Relaxed structures from a DFT study of these cases:
- Mo in place of one Sc atom in the top plane of the Sc-terminated ScSi(010) surface; axes c < a < b
- Mo in place of one Sc atom 2.6 Å below the Sc-terminated ScSi(010) surface; axes c < a < b
- Mo in place of one Sc atom 4.8 Å below the Sc-terminated ScSi(010) surface; axes c < a < b

They can include metastable forms, forms that only their symmetry keeps from distorting, and reference structures, such as a clean host or a free molecule. Many lattices were held, and may come from another functional. Learned potentials proposed many of the starting structures, and made any amorphous part.

A slab (1 Mo, 23 Sc and 24 Si atoms), relaxed in rev-vdW-DF2 with the first 16 atoms held:
48
Lattice="7.9506 0 0 -3.9753 7.3165 0 0 0 26.1" pbc="T T F"
Sc 1.988 2.744 5.5
Sc 5.963 2.744 5.5
Sc -1.988 6.402 5.5
Sc 1.988 6.402 5.5
Si 0 0.915 6.062
Si 3.975 0.915 6.062
Si 0 4.573 6.062
Si 3.975 4.573 6.062
Si 0 2.744 7.682
Si 3.975 2.744 7.682
Si 0 6.402 7.682
Si 3.975 6.402 7.682
Sc 1.988 0.915 8.244
Sc 5.963 0.915 8.244
Sc -1.988 4.573 8.244
Sc 1.988 4.573 8.244
Sc -0.003 2.743 10.43
Sc 3.974 2.743 10.43
Sc -0.002 6.401 10.43
Sc 3.972 6.401 10.43
Si 1.985 0.914 10.993
Si 5.96 0.914 10.994
Si -1.99 4.573 10.999
Si 1.985 4.571 10.999
Si 1.985 2.743 12.604
Si 5.96 2.748 12.615
Si -1.991 6.402 12.605
Si 1.984 6.397 12.615
Sc -0.006 0.914 13.162
Sc 3.974 0.914 13.162
Sc -0.003 4.572 13.181
Sc 3.972 4.572 13.181
Sc 1.982 2.738 15.378
Sc 5.958 2.749 15.385
Sc -1.993 6.408 15.378
Sc 1.983 6.397 15.385
Si -0.017 0.915 15.889
Si 3.981 0.915 15.889
Si -0.005 4.573 15.985
Si 3.97 4.573 15.985
Mo 1.982 0.915 17.603
Si 0.046 2.711 17.651
Si 3.918 2.711 17.65
Si -0.057 6.435 17.651
Si 4.021 6.435 17.652
Sc 5.958 0.915 17.981
Sc -1.993 4.547 18.045
Sc 1.982 4.599 18.045

A slab (1 Mo, 23 Sc and 24 Si atoms), relaxed in rev-vdW-DF2 with the first 16 atoms held:
48
Lattice="7.9506 0 0 -3.9753 7.3165 0 0 0 26.1" pbc="T T F"
Sc 1.988 2.744 5.5
Sc 5.963 2.744 5.5
Sc -1.988 6.402 5.5
Sc 1.988 6.402 5.5
Si 0 0.915 6.062
Si 3.975 0.915 6.062
Si 0 4.573 6.062
Si 3.975 4.573 6.062
Si 0 2.744 7.682
Si 3.975 2.744 7.682
Si 0 6.402 7.682
Si 3.975 6.402 7.682
Sc 1.988 0.915 8.244
Sc 5.963 0.915 8.244
Sc -1.988 4.573 8.244
Sc 1.988 4.573 8.244
Sc -0.005 2.743 10.437
Sc 3.976 2.743 10.437
Sc -0.002 6.401 10.419
Sc 3.973 6.401 10.419
Si 1.985 0.931 11.021
Si 5.961 0.92 10.974
Si -1.99 4.566 10.973
Si 1.985 4.554 11.021
Si 5.96 2.743 12.592
Si -1.99 6.389 12.57
Si 1.985 6.412 12.57
Si 1.985 2.743 12.743
Sc 0.015 0.912 13.148
Sc 3.955 0.911 13.148
Sc 0.015 4.574 13.148
Sc 3.955 4.574 13.148
Sc 5.959 2.743 15.339
Sc -1.991 6.331 15.304
Sc 1.984 6.47 15.303
Mo 1.984 2.742 15.475
Si 0.048 0.943 15.844
Si 3.919 0.943 15.844
Si 0.049 4.542 15.844
Si 3.919 4.542 15.844
Si 0.027 2.743 17.528
Si 3.941 2.742 17.528
Si -0.003 6.401 17.492
Si 3.972 6.401 17.492
Sc 1.984 0.897 17.922
Sc 5.959 0.931 17.909
Sc -1.991 4.554 17.909
Sc 1.984 4.588 17.923

A slab (1 Mo, 23 Sc and 24 Si atoms), relaxed in rev-vdW-DF2 with the first 16 atoms held:
48
Lattice="7.9506 0 0 -3.9753 7.3165 0 0 0 26.1" pbc="T T F"
Sc 1.988 2.744 5.5
Sc 5.963 2.744 5.5
Sc -1.988 6.402 5.5
Sc 1.988 6.402 5.5
Si 0 0.915 6.062
Si 3.975 0.915 6.062
Si 0 4.573 6.062
Si 3.975 4.573 6.062
Si 0 2.744 7.682
Si 3.975 2.744 7.682
Si 0 6.402 7.682
Si 3.975 6.402 7.682
Sc 1.988 0.915 8.244
Sc 5.963 0.915 8.244
Sc -1.988 4.573 8.244
Sc 1.988 4.573 8.244
Sc -0.001 2.735 10.425
Sc 3.974 2.761 10.437
Sc -0.001 6.41 10.425
Sc 3.974 6.384 10.437
Si 1.986 0.914 10.999
Si 5.962 0.914 10.999
Si -1.956 4.573 10.993
Si 1.953 4.572 10.992
Si 1.921 2.774 12.607
Si 6.027 2.774 12.607
Si -1.924 6.37 12.607
Si 1.92 6.37 12.607
Mo -0.002 4.572 13.063
Sc 3.974 4.572 13.139
Sc -0.002 0.838 13.168
Sc 3.974 0.989 13.167
Sc 1.965 2.74 15.312
Sc 5.981 2.74 15.312
Sc -1.97 6.4 15.312
Sc 1.965 6.4 15.312
Si -0.003 4.57 15.687
Si -0.002 0.895 15.893
Si 3.973 0.929 15.893
Si 3.973 4.57 15.875
Si -0.002 2.762 17.485
Si -0.002 6.377 17.484
Si 3.974 2.744 17.562
Si 3.974 6.395 17.562
Sc -1.966 4.57 17.892
Sc 1.962 4.57 17.892
Sc 1.986 0.911 17.955
Sc 5.961 0.911 17.955
